Relaxed structures: R-3m KBiS2(10-14) on P42/mnm GeO2(100)

2 cells of KBiS2(10-14) on 6 of GeO2(100), with [1-210] along [001]; the film is strained by +5.0% and +0.5% in the plane and −0.7% along its normal. The learned potential PET-MAD placed the film on the substrate, for up to three pairs of terminations. DFT then relaxed up to 6 Å on each side of the interface, with the rest of the substrate held and the rest of the film rigid, and the same atoms of each slab alone.

The interface (14 Bi, 48 Ge, 14 K, 96 O and 28 S atoms), relaxed in r2SCAN+rVV10:
200
Lattice="8.6258 0 0 0 8.7991 0 0 0 51.2" pbc="T T F"
O 2.874 1.603 6.572
O 5.75 1.603 6.572
O 8.625 1.603 6.572
O 2.874 6.002 6.572
O 5.75 6.002 6.572
O 8.625 6.002 6.572
Ge 1.437 2.125 7.544
Ge 4.312 2.125 7.544
Ge 7.187 2.125 7.544
Ge 1.437 6.524 7.544
Ge 4.312 6.524 7.544
Ge 7.187 6.524 7.544
O 0 3.203 8.315
O 2.876 3.203 8.315
O 5.751 3.203 8.315
O 0 7.603 8.315
O 2.876 7.603 8.315
O 5.751 7.603 8.315
O 1.438 0.923 8.929
O 4.313 0.923 8.929
O 7.188 0.923 8.929
O 1.438 5.323 8.929
O 4.313 5.323 8.929
O 7.188 5.323 8.929
Ge 0 0.002 9.743
Ge 2.875 0.002 9.743
Ge 5.751 0.002 9.743
Ge 0 4.402 9.743
Ge 2.875 4.402 9.743
Ge 5.751 4.402 9.743
O 1.438 3.545 10.587
O 4.313 3.545 10.587
O 7.189 3.545 10.587
O 1.438 7.944 10.587
O 4.313 7.944 10.587
O 7.189 7.944 10.587
O 0 1.345 11.094
O 2.875 1.345 11.094
O 5.751 1.345 11.094
O 0 5.744 11.094
O 2.875 5.744 11.094
O 5.751 5.744 11.094
Ge 1.438 2.2 11.945
Ge 4.313 2.2 11.945
Ge 7.188 2.2 11.945
Ge 1.438 6.599 11.945
Ge 4.313 6.599 11.945
Ge 7.188 6.599 11.945
O 0 3.055 12.801
O 2.875 3.055 12.801
O 5.751 3.055 12.801
O 0 7.455 12.801
O 2.875 7.455 12.801
O 5.751 7.455 12.801
O 1.438 0.856 13.29
O 4.313 0.856 13.29
O 7.188 0.856 13.29
O 1.438 5.255 13.29
O 4.313 5.255 13.29
O 7.188 5.255 13.29
Ge 0 0 14.145
Ge 2.875 0 14.145
Ge 5.751 0 14.145
Ge 0 4.4 14.145
Ge 2.875 4.4 14.145
Ge 5.751 4.4 14.145
O 1.438 3.544 15.001
O 4.313 3.544 15.001
O 7.188 3.544 15.001
O 1.438 7.943 15.001
O 4.313 7.943 15.001
O 7.188 7.943 15.001
O 0 1.344 15.489
O 2.875 1.344 15.489
O 5.751 1.344 15.489
O 0 5.744 15.489
O 2.875 5.744 15.489
O 5.751 5.744 15.489
Ge 1.438 2.2 16.345
Ge 4.313 2.2 16.345
Ge 7.188 2.2 16.345
Ge 1.438 6.599 16.345
Ge 4.313 6.599 16.345
Ge 7.188 6.599 16.345
O 0 3.055 17.201
O 2.875 3.055 17.201
O 5.751 3.055 17.201
O 0 7.455 17.201
O 2.875 7.455 17.201
O 5.751 7.455 17.201
O 1.438 0.856 17.689
O 4.313 0.856 17.689
O 7.188 0.856 17.689
O 1.438 5.255 17.689
O 4.313 5.255 17.689
O 7.188 5.255 17.689
Ge 0 0 18.545
Ge 2.875 0 18.545
Ge 5.751 0 18.545
Ge 0 4.4 18.545
Ge 2.875 4.4 18.545
Ge 5.751 4.4 18.545
O 1.439 3.522 19.401
O 4.313 3.521 19.402
O 7.186 3.529 19.39
O 1.442 7.942 19.371
O 4.311 7.943 19.377
O 7.184 7.938 19.369
O 0.007 1.322 19.916
O 2.881 1.318 19.945
O 5.748 1.326 19.926
O 0.01 5.729 19.898
O 2.882 5.735 19.901
O 5.73 5.73 19.91
Ge 7.19 2.19 20.735
Ge 7.181 6.592 20.683
Ge 1.48 6.652 20.749
Ge 1.444 2.175 20.769
Ge 4.315 2.177 20.782
Ge 4.273 6.653 20.771
O 8.623 3.116 21.538
O 5.759 7.518 21.516
O 8.606 7.521 21.477
O 2.882 3.103 21.594
O 5.761 3.119 21.57
O 2.876 7.542 21.584
O 1.44 5.39 22.125
O 7.19 0.99 22.166
O 4.314 5.383 22.179
O 7.187 5.411 22.153
O 1.401 1.011 22.254
O 4.342 1.028 22.283
Ge 0.014 4.356 22.849
Ge 8.62 8.685 22.85
Ge 5.768 4.35 22.894
Ge 2.862 4.355 22.913
Ge 5.744 8.694 22.904
Ge 2.848 0.1 23.347
O 1.325 7.946 23.813
O 4.377 7.993 23.845
O 7.2 8.106 23.844
O 1.412 3.82 23.876
O 4.331 3.824 23.917
O 7.221 3.784 23.864
S 2.578 1.21 25.409
K 0.032 7.511 26.103
S 6.447 1.366 26.281
Bi 4.305 3.14 26.349
K 4.468 7.484 26.332
Bi 8.287 3.228 26.375
S 2.252 5.162 26.558
S 6.533 5.155 26.578
S 0.049 3.042 29.006
S 4.103 2.972 29.08
K 2.104 0.496 29.182
Bi 2.193 4.947 29.162
K 6.424 0.678 29.322
Bi 6.488 5.184 29.354
S 4.388 6.938 29.44
S 8.477 6.975 29.413
S 2.145 5.016 32.163
S 6.458 5.016 32.163
K 4.3 2.558 32.294
K 8.613 2.558 32.294
Bi 4.298 6.953 32.291
Bi 8.611 6.953 32.291
S 2.145 0.095 32.423
S 6.458 0.095 32.423
S 4.302 6.954 35.133
S 8.615 6.954 35.133
Bi 2.142 0.093 35.26
Bi 6.455 0.093 35.26
K 2.143 4.497 35.263
K 6.456 4.497 35.263
S 4.302 2.033 35.392
S 8.615 2.033 35.392
S 2.145 0.094 38.102
S 6.458 0.094 38.102
Bi 4.298 2.031 38.23
Bi 8.611 2.031 38.23
K 4.3 6.436 38.232
K 8.613 6.436 38.232
S 2.145 3.972 38.361
S 6.458 3.972 38.361
S 4.304 2.011 41.128
S 8.617 2.011 41.128
K 2.149 8.383 41.2
K 6.462 8.383 41.2
Bi 2.143 3.854 41.34
Bi 6.456 3.854 41.34
S 4.308 5.912 41.428
S 8.621 5.912 41.428
S 2.13 3.886 44
S 6.443 3.886 44
Bi 0.025 6.011 44.019
Bi 4.338 6.011 44.019
S 2.137 7.763 44.218
S 6.45 7.763 44.218
K 4.296 1.472 44.327
K 8.609 1.472 44.327

The strained slab of R-3m KBiS2(10-14) alone (14 Bi, 14 K and 28 S atoms), relaxed in r2SCAN+rVV10:
56
Lattice="8.6258 0 0 0 8.7991 0 0 0 32" pbc="T T F"
K 4.253 7.772 6.953
K 8.566 7.772 6.953
S 2.074 1.448 7.054
S 6.387 1.448 7.054
Bi 3.911 3.266 7.252
Bi 8.224 3.266 7.252
S 2.121 5.367 7.276
S 6.434 5.367 7.276
S 4.133 3.358 9.855
S 8.446 3.358 9.855
Bi 2.031 5.4 9.964
Bi 6.344 5.4 9.964
K 1.999 0.888 10.07
K 6.311 0.888 10.07
S 4.164 7.245 10.146
S 8.477 7.245 10.146
S 2.016 5.286 12.905
S 6.329 5.286 12.905
K 4.171 2.828 13.036
K 8.484 2.828 13.036
Bi 4.169 7.223 13.033
Bi 8.482 7.223 13.033
S 2.016 0.364 13.165
S 6.329 0.364 13.165
S 4.173 7.224 15.874
S 8.486 7.224 15.874
Bi 2.013 0.363 16.002
Bi 6.326 0.363 16.002
K 2.014 4.767 16.005
K 6.327 4.767 16.005
S 4.173 2.303 16.134
S 8.486 2.303 16.134
S 2.016 0.364 18.844
S 6.329 0.364 18.844
Bi 4.169 2.301 18.971
Bi 8.482 2.301 18.971
K 4.171 6.705 18.974
K 8.484 6.705 18.974
S 2.016 4.242 19.103
S 6.329 4.242 19.103
S 4.175 2.281 21.87
S 8.488 2.281 21.87
K 2.02 8.653 21.942
K 6.333 8.653 21.942
Bi 2.014 4.124 22.082
Bi 6.327 4.124 22.082
S 4.179 6.181 22.17
S 8.492 6.181 22.17
S 2.001 4.156 24.742
S 6.314 4.156 24.742
Bi 4.209 6.28 24.761
Bi 8.522 6.28 24.761
S 2.008 8.033 24.96
S 6.321 8.033 24.96
K 4.167 1.742 25.069
K 8.48 1.742 25.069
